Relaxed point defects in MoNTa (P4/nmm)

Each is one defect in a periodic cell, named by the atoms that it adds and removes. Nearby atoms may have rearranged, and its site needn't be the most stable one. Unless it was free, the lattice is the bulk crystal's, which may come from another functional.

Cu in place of one Ta atom (CuMo20N20Ta19), relaxed in r2SCAN:
60
Lattice="-9.2317 -3.0772 0 -3.0772 9.2317 0 6.1545 -3.0772 -7.813" pbc="T T T"
Mo -2.304 -5.383 -7.101
Mo -2.306 -2.308 -7.064
Mo 0.771 -2.317 -7.07
Mo 3.853 -2.308 -7.064
Mo -5.379 0.774 -7.064
Mo -2.315 0.774 -7.07
Mo 0.773 0.772 -7.083
Mo 3.862 0.77 -7.07
Mo -2.306 3.851 -7.064
Mo 0.775 3.86 -7.07
Ta -3.817 -3.865 -5.171
Ta -3.842 -0.767 -5.211
Ta -0.754 -0.779 -5.218
Ta 2.324 -0.756 -5.218
Ta -6.899 2.336 -5.171
Ta -3.868 2.331 -5.171
Ta -0.777 2.299 -5.218
Ta 2.301 2.322 -5.218
Ta -3.863 5.362 -5.171
Ta -0.765 5.388 -5.211
N -5.385 -2.292 -4.882
N -2.3 -2.301 -4.872
N 0.787 -2.301 -4.882
N -5.385 0.767 -4.872
N -2.299 0.758 -4.882
N 0.774 0.772 -4.889
N -5.381 3.849 -4.939
N -2.299 3.845 -4.872
N 0.76 3.845 -4.883
N 0.768 6.93 -4.872
N -6.893 -3.822 -2.961
N -3.842 -0.767 -2.954
N -0.743 -0.794 -2.961
N -6.942 -0.74 -2.961
N -0.792 2.288 -2.961
N -0.765 5.388 -2.954
N -6.995 2.246 -2.95
N -3.778 2.235 -2.95
N -6.984 5.463 -2.95
N -3.767 5.452 -2.95
Ta -2.297 -2.362 -2.604
Ta -5.398 -2.27 -2.613
Ta -2.287 0.736 -2.612
Ta -8.494 0.755 -2.613
Ta -5.388 0.828 -2.604
Ta 0.774 0.772 -2.615
Ta -2.36 3.842 -2.604
Ta -8.402 3.856 -2.604
Ta -2.268 6.943 -2.612
Cu -5.381 3.849 -2.138
Mo -6.92 -0.759 -0.764
Mo -3.842 -0.767 -0.76
Mo -9.997 2.31 -0.76
Mo -6.947 2.291 -0.752
Mo -3.823 2.282 -0.752
Mo -0.773 2.31 -0.764
Mo -9.989 5.388 -0.764
Mo -6.939 5.415 -0.752
Mo -3.815 5.407 -0.752
Mo -3.842 8.457 -0.764

Cu in place of one Mo atom (CuMo19N20Ta20), relaxed in r2SCAN:
60
Lattice="-9.2317 -3.0772 0 -3.0772 9.2317 0 6.1545 -3.0772 -7.813" pbc="T T T"
Cu -2.304 -5.383 -7.063
Mo -2.303 -2.347 -7.06
Mo 0.78 -2.311 -7.057
Mo 3.892 -2.305 -7.06
Mo -5.382 0.813 -7.06
Mo -2.309 0.765 -7.057
Mo 0.773 0.772 -7.054
Mo 3.856 0.778 -7.057
Mo -2.345 3.848 -7.06
Mo 0.767 3.854 -7.057
Ta -3.823 -3.864 -5.214
Ta -3.842 -0.767 -5.212
Ta -0.772 -0.776 -5.209
Ta 2.321 -0.774 -5.209
Ta -6.9 2.33 -5.214
Ta -3.862 2.33 -5.214
Ta -0.775 2.317 -5.209
Ta 2.319 2.32 -5.209
Ta -3.862 5.368 -5.214
Ta -0.765 5.388 -5.212
N -5.375 -2.309 -4.866
N -2.306 -2.3 -4.869
N 0.77 -2.311 -4.866
N -5.378 0.766 -4.869
N -2.309 0.775 -4.866
N 0.773 0.772 -4.869
N -2.298 3.852 -4.869
N 0.777 3.855 -4.865
N 0.768 6.923 -4.869
N -5.381 3.849 -4.758
N -6.918 -3.846 -2.951
N -6.918 -0.765 -2.951
N -0.767 -0.769 -2.951
N -0.767 2.312 -2.951
N -3.842 -0.767 -2.944
N -6.918 2.305 -2.933
N -3.837 2.312 -2.933
N -6.925 5.386 -2.933
N -3.844 5.392 -2.933
N -0.765 5.387 -2.944
Ta -5.374 -2.306 -2.605
Ta -2.305 -2.299 -2.607
Ta -8.458 0.779 -2.605
Ta -5.38 0.765 -2.607
Ta -2.311 0.772 -2.605
Ta 0.773 0.772 -2.623
Ta -8.465 3.848 -2.607
Ta -5.381 3.849 -2.587
Ta -2.297 3.85 -2.607
Ta -2.304 6.919 -2.605
Mo -6.931 -0.775 -0.768
Mo -3.842 -0.767 -0.755
Mo -9.997 2.31 -0.755
Mo -0.757 2.299 -0.768
Mo -10.005 5.398 -0.768
Mo -3.831 8.473 -0.767
Mo -6.919 2.306 -0.744
Mo -3.838 2.311 -0.744
Mo -6.924 5.387 -0.744
Mo -3.843 5.392 -0.744

Cu in place of one N atom (CuMo20N19Ta20), relaxed in r2SCAN:
60
Lattice="-9.2317 -3.0772 0 -3.0772 9.2317 0 6.1545 -3.0772 -7.813" pbc="T T T"
Mo -2.308 -5.385 -7.248
Mo -2.309 -2.305 -7.071
Mo 0.786 -2.299 -7.058
Mo 3.843 -2.309 -7.071
Mo -5.384 0.766 -7.071
Mo -2.299 0.752 -7.058
Mo 3.838 0.786 -7.058
Mo -2.305 3.847 -7.071
Mo 0.752 3.838 -7.058
Mo 0.769 0.769 -7.049
Ta -3.928 -3.763 -5.243
Ta -3.847 -0.769 -5.201
Ta -0.762 -0.774 -5.204
Ta 2.313 -0.762 -5.204
Ta -7.008 2.226 -5.243
Ta -3.765 2.224 -5.243
Ta -0.774 2.3 -5.204
Ta 2.3 2.313 -5.204
Ta -0.769 5.385 -5.201
Ta -3.763 5.467 -5.243
N -5.427 -2.26 -4.851
N -2.306 -2.298 -4.877
N 0.817 -2.266 -4.851
N -2.266 0.721 -4.851
N -5.387 0.76 -4.877
N 0.769 0.769 -4.87
N -2.298 3.845 -4.877
N 0.721 3.804 -4.851
N 0.76 6.925 -4.877
Cu -5.385 3.847 -4.822
N -6.914 -3.837 -2.948
N -6.933 -0.76 -2.948
N -3.847 -0.769 -2.942
N -0.76 -0.779 -2.948
N -6.942 2.296 -2.906
N -3.834 2.29 -2.906
N -0.779 2.299 -2.948
N -6.936 5.403 -2.906
N -3.828 5.398 -2.906
N -0.769 5.385 -2.942
Ta -5.388 -2.297 -2.599
Ta -2.304 -2.32 -2.612
Ta -8.473 0.767 -2.599
Ta -5.389 0.782 -2.612
Ta -2.305 0.758 -2.599
Ta 0.769 0.769 -2.628
Ta -2.32 3.843 -2.612
Ta -8.45 3.85 -2.612
Ta -2.297 6.926 -2.599
Ta -5.385 3.847 -2.504
Mo -6.909 -0.759 -0.771
Mo -3.847 -0.769 -0.758
Mo -10.001 2.308 -0.758
Mo -0.78 2.323 -0.771
Mo -9.99 5.371 -0.771
Mo -3.861 8.452 -0.771
Mo -6.937 2.292 -0.728
Mo -3.83 2.295 -0.728
Mo -6.94 5.398 -0.728
Mo -3.834 5.402 -0.728
